Relaxed structures from a DFT study of interstitial Ir in GaN (P63mc)

They can include metastable forms and reference structures, such as a clean host or a free molecule. Learned potentials proposed many of the starting structures, and made any amorphous part.

A periodic cell (Ga78IrN78, charge +2, net moment 1 μB), relaxed in HSE06:
157
Lattice="11.1438 -2.7574 5.1846 -1.592 -8.2721 10.3692 6.3679 -5.5148 -10.3692" pbc="T T T"
N 7.935 -6.463 -8.415
Ga 6.347 -7.383 -7.775
N 6.372 -7.368 -5.821
N 9.546 -7.349 -5.813
N 12.726 -7.349 -5.838
N 4.774 -4.596 -5.822
Ga 6.396 -9.198 -5.171
Ga 4.801 -6.429 -5.182
Ga 7.946 -6.44 -5.182
Ga 11.146 -6.442 -5.186
N 12.771 -9.172 -3.264
N 6.381 -9.202 -3.202
N 9.554 -9.177 -3.211
N 15.923 -9.193 -3.24
N 4.789 -6.432 -3.228
N 7.942 -6.421 -3.236
N 11.16 -6.422 -3.244
N 3.193 -3.664 -3.227
N 6.357 -3.664 -3.221
Ga 11.187 -10.084 -2.682
Ga 9.552 -7.297 -2.666
Ga 4.779 -10.118 -2.586
Ga 7.972 -10.124 -2.589
Ga 14.341 -10.112 -2.607
Ga 6.371 -7.355 -2.584
Ga 15.89 -7.36 -2.59
Ga 12.746 -7.342 -2.603
Ga 4.777 -4.593 -2.585
Ga 7.947 -4.583 -2.592
N 6.185 -12.973 -0.702
N 11.272 -10.034 -0.732
N 9.563 -7.187 -0.704
N 11.16 -4.564 -0.652
N 4.782 -10.119 -0.631
N 7.989 -10.142 -0.581
N 14.363 -10.111 -0.648
N 3.192 -7.352 -0.635
N 6.376 -7.364 -0.629
N 12.758 -7.323 -0.646
N 4.775 -4.595 -0.633
N 7.947 -4.567 -0.64
N 3.18 -1.824 -0.628
Ga 11.427 -11.975 -0.203
Ga 9.664 -8.934 -0.202
Ga 7.649 -12.126 -0.044
Ga 4.675 -11.952 0.005
Ga 14.419 -11.938 -0.002
Ga 6.361 -9.188 0.034
Ga 12.825 -9.141 0.006
Ga 4.778 -6.432 0.008
Ga 7.926 -6.386 -0.002
Ga 11.198 -6.368 -0.008
Ga 14.348 -6.411 0.004
Ga 3.188 -3.677 0.007
Ga 6.355 -3.663 0.001
Ga 1.538 -1.005 0.007
Ir 9.534 -11.041 0.742
N 14.329 -11.944 1.947
N 3.177 -9.186 1.949
N 11.145 -6.451 1.937
N 7.959 -6.448 1.943
N 9.548 -3.681 1.942
N 9.537 -14.723 1.97
N 4.738 -11.953 1.951
N 7.849 -12.013 2.012
N 11.105 -11.913 1.951
N 9.56 -9.25 1.954
N 6.343 -9.192 1.974
N 12.769 -9.174 1.954
N 1.601 -6.433 1.97
N 4.777 -6.433 1.961
N 3.184 -3.681 1.959
N 6.366 -3.68 1.952
Ga 6.263 -12.925 2.636
Ga 12.75 -12.876 2.577
Ga 4.744 -10.118 2.602
Ga 14.354 -10.105 2.601
Ga 3.187 -7.353 2.602
Ga 6.359 -7.347 2.601
Ga 9.55 -7.346 2.572
Ga 12.753 -7.335 2.599
Ga 1.596 -4.599 2.6
Ga 4.774 -4.596 2.597
Ga 7.96 -4.598 2.58
Ga 11.131 -4.606 2.584
Ga 3.163 -1.855 2.603
Ga 6.366 -1.848 2.588
Ga 9.512 -12.94 2.663
Ga 7.872 -10.111 2.665
Ga 11.23 -10.062 2.676
N 14.275 -15.637 4.53
N 12.729 -12.859 4.521
N 1.606 -10.097 4.548
N 9.549 -7.385 4.514
N 12.742 -7.353 4.547
N 7.959 -4.607 4.526
N 11.108 -4.64 4.533
N 6.342 -12.876 4.567
N 9.546 -12.865 4.574
N 4.766 -10.111 4.553
N 7.952 -10.124 4.576
N 11.162 -10.102 4.587
N 6.37 -7.36 4.553
N 3.19 -7.348 4.559
N 1.609 -4.596 4.558
N 4.781 -4.594 4.557
Ga 12.709 -14.7 5.177
Ga 7.938 -11.965 5.199
Ga 4.759 -11.943 5.201
Ga 11.148 -11.947 5.196
Ga 14.324 -11.943 5.183
Ga 3.186 -9.18 5.199
Ga 6.353 -9.199 5.188
Ga 9.549 -9.201 5.196
Ga 12.759 -9.181 5.213
Ga 11.134 -6.467 5.179
Ga 1.598 -6.432 5.185
Ga 4.781 -6.435 5.18
Ga 7.972 -6.439 5.16
Ga 3.189 -3.674 5.181
Ga 6.384 -3.672 5.157
Ga 9.537 -3.688 5.177
N 12.73 -14.692 7.128
N 7.955 -11.958 7.141
N 11.149 -11.943 7.14
N 6.368 -9.21 7.131
N 9.552 -9.198 7.142
N 11.147 -6.452 7.13
N 7.99 -6.431 7.111
N 3.181 -9.167 7.166
N 1.575 -6.442 7.16
N 4.792 -6.436 7.157
Ga -0.048 -7.38 7.711
Ga 6.421 -7.375 7.697
Ga 9.558 -12.857 7.767
Ga 12.737 -12.861 7.78
Ga 1.591 -10.102 7.784
Ga 4.769 -10.103 7.783
Ga 7.964 -10.123 7.77
Ga 11.151 -10.108 7.78
Ga 9.567 -7.363 7.773
Ga 3.179 -7.331 7.777
N 4.766 -10.086 9.738
N 7.973 -10.124 9.719
N 11.155 -10.103 9.736
N 6.522 -7.418 9.661
N 9.598 -7.359 9.727
N 3.172 -7.305 9.786
Ga 7.966 -11.951 10.36
Ga 11.159 -11.939 10.356
Ga 3.18 -9.189 10.4
Ga 6.391 -9.236 10.361
Ga 9.555 -9.194 10.354
N 11.135 -11.971 12.309
N 6.353 -9.184 12.305
N 9.526 -9.187 12.306
Ga 7.944 -10.117 12.95

A periodic cell (Ga78IrN78, charge +1), relaxed in HSE06:
157
Lattice="11.1438 -2.7574 5.1846 -1.592 -8.2721 10.3692 6.3679 -5.5148 -10.3692" pbc="T T T"
N 7.951 -6.456 -8.422
Ga 6.354 -7.368 -7.79
N 6.363 -7.354 -5.843
N 9.552 -7.35 -5.827
N 12.748 -7.356 -5.835
N 4.775 -4.594 -5.823
Ga 6.354 -9.186 -5.203
Ga 11.159 -6.461 -5.179
Ga 4.783 -6.432 -5.192
Ga 7.946 -6.439 -5.207
N 6.349 -9.179 -3.256
N 12.757 -9.185 -3.257
N 7.95 -6.413 -3.269
N 9.554 -9.178 -3.243
N 15.919 -9.194 -3.237
N 4.826 -6.422 -3.238
N 11.176 -6.424 -3.249
N 3.196 -3.671 -3.225
N 6.37 -3.666 -3.227
Ga 7.937 -10.113 -2.667
Ga 11.171 -10.113 -2.662
Ga 9.557 -7.299 -2.686
Ga 4.781 -10.114 -2.594
Ga 14.332 -10.112 -2.594
Ga 6.397 -7.353 -2.597
Ga 12.742 -7.361 -2.589
Ga 15.913 -7.364 -2.591
Ga 4.786 -4.588 -2.589
Ga 7.948 -4.593 -2.58
N 9.555 -7.234 -0.772
N 7.926 -10.102 -0.727
N 11.18 -10.101 -0.723
N 6.363 -12.867 -0.65
N 4.769 -10.109 -0.638
N 14.336 -10.108 -0.638
N 3.203 -7.352 -0.628
N 6.381 -7.355 -0.637
N 12.736 -7.356 -0.631
N 4.777 -4.597 -0.635
N 7.95 -4.579 -0.634
N 11.148 -4.581 -0.626
N 3.182 -1.839 -0.638
Ga 9.553 -9.094 -0.336
Ga 7.968 -11.949 -0.063
Ga 11.132 -11.948 -0.056
Ga 4.777 -11.949 -0.007
Ga 14.328 -11.945 -0.002
Ga 6.369 -9.196 -0.013
Ga 12.739 -9.197 -0.009
Ga 4.798 -6.431 0.008
Ga 7.967 -6.417 -0.013
Ga 11.147 -6.419 -0.009
Ga 14.326 -6.437 0.007
Ga 3.19 -3.672 0
Ga 6.363 -3.672 0.004
Ga 1.593 -0.918 -0.009
N 9.559 -8.734 1.576
Ir 9.551 -10.507 1.799
N 7.967 -12.05 1.924
N 11.131 -12.052 1.93
N 7.928 -6.389 1.947
N 4.773 -11.951 1.954
N 14.324 -11.948 1.961
N 3.13 -9.185 1.952
N 6.253 -9.182 1.957
N 12.85 -9.181 1.961
N 1.603 -6.426 2.008
N 4.77 -6.434 1.959
N 11.184 -6.384 1.951
N 3.176 -3.69 1.953
N 6.357 -3.677 1.953
N 9.556 -3.674 1.954
Ga 6.328 -12.919 2.597
Ga 12.77 -12.921 2.604
Ga 4.673 -10.115 2.6
Ga 14.432 -10.11 2.601
Ga 3.187 -7.355 2.612
Ga 6.36 -7.334 2.6
Ga 12.754 -7.331 2.603
Ga 9.557 -7.178 2.619
Ga 1.587 -4.588 2.61
Ga 4.771 -4.596 2.591
Ga 7.95 -4.567 2.589
Ga 11.165 -4.56 2.592
Ga 3.171 -1.866 2.589
Ga 6.377 -1.857 2.586
Ga 9.546 -13.005 2.679
Ga 7.544 -10.204 2.852
Ga 11.558 -10.202 2.852
N 14.332 -15.628 4.545
N 6.362 -12.866 4.54
N 12.734 -12.877 4.55
N 9.553 -7.362 4.544
N 4.778 -4.594 4.543
N 7.968 -4.602 4.539
N 11.146 -4.599 4.546
N 9.55 -12.882 4.59
N 1.584 -10.115 4.557
N 4.759 -10.11 4.552
N 3.186 -7.36 4.554
N 6.368 -7.359 4.551
N 12.741 -7.357 4.556
N 1.588 -4.589 4.554
N 7.881 -10.125 4.696
N 11.223 -10.125 4.697
Ga 12.743 -14.72 5.191
Ga 7.947 -11.991 5.247
Ga 11.151 -11.99 5.246
Ga 4.767 -11.948 5.194
Ga 14.325 -11.95 5.187
Ga 3.165 -9.195 5.195
Ga 9.551 -9.205 5.17
Ga 1.588 -6.436 5.167
Ga 4.773 -6.432 5.174
Ga 7.956 -6.435 5.191
Ga 11.151 -6.436 5.191
Ga 3.183 -3.676 5.172
Ga 6.38 -3.679 5.168
Ga 9.555 -3.68 5.181
Ga 6.299 -9.161 5.274
Ga 12.804 -9.16 5.274
N 12.738 -14.709 7.143
N 3.182 -9.195 7.139
N 9.546 -9.197 7.127
N 1.593 -6.438 7.114
N 4.779 -6.441 7.119
N 7.959 -6.435 7.138
N 11.138 -6.446 7.138
N 7.956 -11.961 7.174
N 11.13 -11.957 7.173
N 6.348 -9.182 7.193
Ga 3.184 -7.356 7.748
Ga 9.548 -12.875 7.803
Ga 12.711 -12.878 7.796
Ga 1.593 -10.105 7.778
Ga 4.761 -10.11 7.801
Ga 7.957 -10.111 7.782
Ga 11.137 -10.109 7.78
Ga 9.545 -7.363 7.772
Ga 0.004 -7.343 7.765
Ga 6.368 -7.34 7.789
N 4.77 -10.108 9.746
N 7.959 -10.105 9.733
N 11.139 -10.106 9.728
N 3.183 -7.371 9.696
N 9.544 -7.354 9.724
N 6.372 -7.345 9.734
Ga 7.958 -11.942 10.368
Ga 11.142 -11.939 10.372
Ga 3.179 -9.193 10.365
Ga 6.367 -9.189 10.361
Ga 9.549 -9.189 10.367
N 11.158 -11.93 12.323
N 3.179 -9.248 12.321
N 6.376 -9.21 12.317
N 9.553 -9.187 12.32
Ga 7.972 -10.116 12.96

A periodic cell (Ga78IrN78, charge +1), relaxed in HSE06:
157
Lattice="11.1438 -2.7574 5.1846 -1.592 -8.2721 10.3692 6.3679 -5.5148 -10.3692" pbc="T T T"
N 7.877 -6.416 -8.263
Ga 6.297 -7.385 -7.687
N 4.804 -4.616 -5.851
N 6.35 -7.365 -5.768
N 12.751 -7.363 -5.766
N 9.545 -7.346 -5.834
Ga 6.363 -9.203 -5.162
Ga 9.539 -9.181 -5.186
Ga 4.765 -6.434 -5.163
Ga 7.956 -6.432 -5.177
Ga 11.135 -6.434 -5.187
N 3.182 -3.793 -3.371
N 6.367 -9.197 -3.218
N 9.548 -9.183 -3.232
N 12.722 -9.203 -3.226
N 15.898 -9.2 -3.229
N 4.775 -6.448 -3.221
N 7.958 -6.431 -3.225
N 11.135 -6.433 -3.242
N 6.359 -3.671 -3.216
Ga 4.776 -10.11 -2.593
Ga 7.963 -10.103 -2.593
Ga 11.129 -10.111 -2.594
Ga 14.305 -10.115 -2.582
Ga 6.37 -7.355 -2.594
Ga 12.719 -7.359 -2.618
Ga 15.927 -7.361 -2.603
Ga 9.55 -7.347 -2.591
Ga 4.77 -4.609 -2.603
Ga 7.954 -4.594 -2.587
N 3.177 -2.292 -1.019
N 6.385 -12.759 -0.665
N 12.714 -7.365 -0.677
N 11.134 -4.602 -0.662
N 4.77 -10.088 -0.639
N 11.142 -10.093 -0.639
N 14.323 -10.108 -0.633
N 7.966 -10.05 -0.636
N 3.178 -7.352 -0.639
N 6.379 -7.351 -0.642
N 9.559 -7.337 -0.638
N 4.807 -4.638 -0.644
N 7.966 -4.595 -0.633
Ga 14.329 -6.486 -0.103
Ga 4.747 -11.895 0.008
Ga 11.178 -11.896 0.017
Ga 14.333 -11.941 0.006
Ga 6.364 -9.166 0.001
Ga 9.563 -9.157 0.007
Ga 12.735 -9.183 -0.003
Ga 4.79 -6.46 -0.005
Ga 7.965 -6.432 -0.001
Ga 11.15 -6.426 -0.007
Ga 3.178 -3.848 0.022
Ga 6.379 -3.695 0.009
Ga 9.559 -3.682 -0.002
Ga 7.964 -11.804 0.097
Ga 1.177 -0.825 0.26
N 4.779 -11.942 1.948
N 12.727 -9.206 1.948
N 1.591 -6.423 1.944
N 4.778 -6.425 1.948
N 3.178 -3.664 1.947
N 14.326 -11.952 1.958
N 7.959 -11.923 2.012
N 11.143 -11.947 1.963
N 3.184 -9.185 1.95
N 6.368 -9.182 1.952
N 9.552 -9.184 1.96
N 7.96 -6.436 1.953
N 11.147 -6.429 1.954
N 6.366 -3.671 1.962
N 9.546 -3.678 1.956
N 9.627 -14.691 2.11
Ga 12.741 -12.867 2.603
Ga 4.779 -10.099 2.583
Ga 7.958 -10.071 2.627
Ga 11.141 -10.103 2.599
Ga 14.323 -10.112 2.592
Ga 12.735 -7.367 2.572
Ga 3.184 -7.34 2.573
Ga 6.365 -7.345 2.593
Ga 9.554 -7.344 2.594
Ga 1.581 -4.588 2.595
Ga 4.774 -4.591 2.597
Ga 7.956 -4.605 2.586
Ga 11.147 -4.59 2.579
Ga 3.178 -1.823 2.578
Ga 6.357 -12.824 2.66
Ga 9.558 -12.825 2.66
Ga 6.434 -1.87 2.682
N 1.597 -10.118 4.536
N 4.792 -10.118 4.525
N 11.126 -10.126 4.548
N 6.36 -7.354 4.545
N 9.539 -7.354 4.547
N 12.695 -7.399 4.534
N 3.189 -7.339 4.52
N 1.585 -4.583 4.539
N 4.755 -4.59 4.543
N 7.907 -4.609 4.539
N 11.031 -4.604 4.549
N 14.334 -15.625 4.555
N 6.366 -12.854 4.588
N 9.543 -12.856 4.587
N 12.73 -12.868 4.554
N 7.955 -10.099 4.566
Ga 3.21 -9.18 5.116
Ga 12.741 -14.696 5.206
Ga 11.141 -11.95 5.201
Ga 4.767 -11.941 5.2
Ga 7.953 -11.933 5.213
Ga 14.317 -11.938 5.184
Ga 6.362 -9.186 5.194
Ga 9.548 -9.188 5.189
Ga 12.714 -9.221 5.179
Ga 11.125 -6.453 5.191
Ga 1.602 -6.422 5.156
Ga 4.775 -6.429 5.174
Ga 7.947 -6.443 5.189
Ga 6.337 -3.692 5.203
Ga 9.447 -3.681 5.189
N 12.739 -14.708 7.15
N 11.143 -11.946 7.147
N 3.218 -9.195 7.055
N 6.37 -9.19 7.147
N 9.552 -9.187 7.137
N 1.598 -6.409 7.103
N 4.778 -6.432 7.128
N 7.954 -6.435 7.143
N 11.133 -6.429 7.144
N 7.952 -11.943 7.153
Ga 1.592 -10.205 7.438
Ga 0.019 -7.347 7.717
Ga 3.176 -7.349 7.719
Ga 9.543 -12.871 7.763
Ga 12.737 -12.864 7.768
Ga 4.774 -10.102 7.773
Ga 7.966 -10.108 7.776
Ga 11.145 -10.1 7.763
Ga 6.362 -7.353 7.777
Ga 9.542 -7.357 7.78
Ir 1.592 -8.791 9.577
N 4.889 -10.117 9.743
N 8.009 -10.117 9.728
N 11.159 -10.095 9.708
N 6.366 -7.349 9.739
N 9.549 -7.349 9.733
N 3.172 -7.249 9.709
Ga 11.123 -11.939 10.297
Ga 6.471 -9.188 10.381
Ga 9.578 -9.186 10.362
Ga 3.596 -9.097 10.634
N 11.111 -11.951 12.237
N 6.386 -9.192 12.338
N 9.556 -9.189 12.316
Ga 7.981 -10.115 12.965

A periodic cell (Ga78IrN78, net moment 1 μB), relaxed in HSE06:
157
Lattice="11.1438 -2.7574 5.1846 -1.592 -8.2721 10.3692 6.3679 -5.5148 -10.3692" pbc="T T T"
N 7.844 -6.501 -8.216
Ga 6.254 -7.42 -7.636
N 9.553 -7.351 -5.821
N 12.742 -7.357 -5.804
N 4.787 -4.604 -5.825
N 6.334 -7.378 -5.73
Ga 9.542 -9.187 -5.182
Ga 7.954 -6.441 -5.183
Ga 11.144 -6.433 -5.188
Ga 6.368 -9.221 -5.144
Ga 4.758 -6.424 -5.144
N 3.186 -3.707 -3.278
N 6.373 -9.207 -3.203
N 9.557 -9.182 -3.231
N 12.727 -9.187 -3.23
N 15.891 -9.202 -3.214
N 4.776 -6.434 -3.207
N 7.961 -6.437 -3.229
N 11.146 -6.433 -3.241
N 6.369 -3.675 -3.227
Ga 4.776 -10.118 -2.58
Ga 7.975 -10.116 -2.586
Ga 11.141 -10.106 -2.591
Ga 14.296 -10.117 -2.578
Ga 6.372 -7.359 -2.591
Ga 15.919 -7.359 -2.587
Ga 9.557 -7.347 -2.594
Ga 12.733 -7.349 -2.601
Ga 4.776 -4.59 -2.585
Ga 7.958 -4.6 -2.592
N 6.359 -12.444 -0.783
N 3.563 -2.068 -0.793
N 12.741 -7.341 -0.652
N 11.141 -4.595 -0.668
N 4.746 -10.054 -0.633
N 11.175 -10.075 -0.637
N 14.33 -10.104 -0.629
N 8.017 -10.024 -0.634
N 6.386 -7.36 -0.64
N 3.176 -7.337 -0.634
N 9.574 -7.323 -0.641
N 4.817 -4.65 -0.637
N 7.973 -4.601 -0.64
Ga 4.745 -11.883 0.005
Ga 11.23 -11.902 0.003
Ga 14.356 -11.94 0.011
Ga 6.374 -9.187 -0.008
Ga 12.753 -9.166 0.006
Ga 9.597 -9.14 0.006
Ga 4.797 -6.46 -0.005
Ga 7.97 -6.434 -0.004
Ga 11.159 -6.415 -0.004
Ga 14.336 -6.437 -0.029
Ga 3.232 -3.74 0.002
Ga 6.384 -3.687 -0.008
Ga 9.561 -3.682 -0.005
Ga 8.062 -11.786 0.089
Ga 1.113 -1.19 0.322
N 3.186 -9.189 1.95
N 6.373 -9.195 1.948
N 1.593 -6.427 1.945
N 4.783 -6.434 1.947
N 6.364 -3.675 1.949
N 9.585 -14.711 2.009
N 4.772 -11.956 1.953
N 7.972 -11.927 2.009
N 11.161 -11.941 1.958
N 14.335 -11.941 1.96
N 9.56 -9.19 1.959
N 12.739 -9.184 1.96
N 7.96 -6.439 1.951
N 11.141 -6.436 1.953
N 3.178 -3.677 1.95
N 9.542 -3.681 1.953
Ga 6.362 -12.865 2.6
Ga 9.572 -12.859 2.607
Ga 12.749 -12.866 2.597
Ga 4.781 -10.11 2.582
Ga 7.963 -10.086 2.621
Ga 11.152 -10.104 2.597
Ga 14.328 -10.106 2.601
Ga 6.368 -7.356 2.587
Ga 9.55 -7.354 2.589
Ga 3.19 -7.347 2.574
Ga 12.74 -7.342 2.585
Ga 1.587 -4.592 2.592
Ga 4.775 -4.597 2.586
Ga 7.95 -4.602 2.583
Ga 11.142 -4.595 2.583
Ga 6.4 -1.852 2.623
Ga 3.187 -1.844 2.596
N 12.734 -12.867 4.549
N 1.605 -10.11 4.526
N 4.787 -10.121 4.527
N 11.143 -10.112 4.549
N 6.358 -7.364 4.537
N 9.502 -7.41 4.54
N 3.198 -7.346 4.514
N 12.727 -7.341 4.548
N 10.895 -4.732 4.541
N 1.589 -4.581 4.535
N 4.752 -4.593 4.536
N 7.88 -4.614 4.537
N 14.328 -15.636 4.552
N 6.363 -12.875 4.551
N 9.555 -12.866 4.554
N 7.946 -10.124 4.561
Ga 3.204 -9.183 5.141
Ga 1.615 -6.425 5.146
Ga 12.736 -14.7 5.189
Ga 7.952 -11.961 5.183
Ga 4.777 -11.948 5.189
Ga 11.145 -11.95 5.185
Ga 14.311 -11.923 5.185
Ga 6.361 -9.195 5.188
Ga 9.534 -9.228 5.19
Ga 12.734 -9.187 5.181
Ga 11.073 -6.542 5.196
Ga 4.778 -6.43 5.171
Ga 7.937 -6.449 5.184
Ga 6.323 -3.68 5.191
Ga 9.413 -3.682 5.2
N 12.741 -14.708 7.138
N 7.955 -11.956 7.131
N 11.146 -11.95 7.134
N 3.232 -9.178 7.072
N 6.377 -9.19 7.136
N 9.55 -9.205 7.137
N 11.122 -6.452 7.149
N 1.632 -6.406 7.077
N 4.801 -6.419 7.118
N 7.96 -6.435 7.137
Ga 1.631 -10.122 7.665
Ga 0.015 -7.318 7.674
Ga 3.205 -7.346 7.74
Ga 9.548 -12.87 7.759
Ga 12.741 -12.867 7.765
Ga 4.782 -10.105 7.774
Ga 7.958 -10.123 7.769
Ga 11.15 -10.11 7.764
Ga 6.37 -7.355 7.775
Ga 9.533 -7.376 7.783
Ir 1.21 -8.507 9.632
N 4.889 -10.118 9.73
N 7.993 -10.123 9.716
N 11.162 -10.102 9.71
N 9.561 -7.353 9.728
N 3.318 -7.282 9.697
N 6.418 -7.348 9.731
Ga 11.14 -11.952 10.316
Ga 9.564 -9.194 10.344
Ga 6.441 -9.185 10.376
Ga 3.389 -9.193 10.458
N 11.11 -11.969 12.243
N 6.382 -9.19 12.332
N 9.53 -9.18 12.28
Ga 7.975 -10.116 12.958
